Relaxed crystal structures

CaFeO3 (Pnma), relaxed in PBE+U:
{"group": "Pnma", "cell": {"a": 5.434, "b": 7.595, "c": 5.357}, "sites": [["Ca", "4c", 0.0442, 0.25, 0.4909], ["Fe", "4a", 0, 0, 0], ["O", "4c", 0.4833, 0.25, 0.5744], ["O", "8d", 0.2108, 0.539, 0.7107]]}
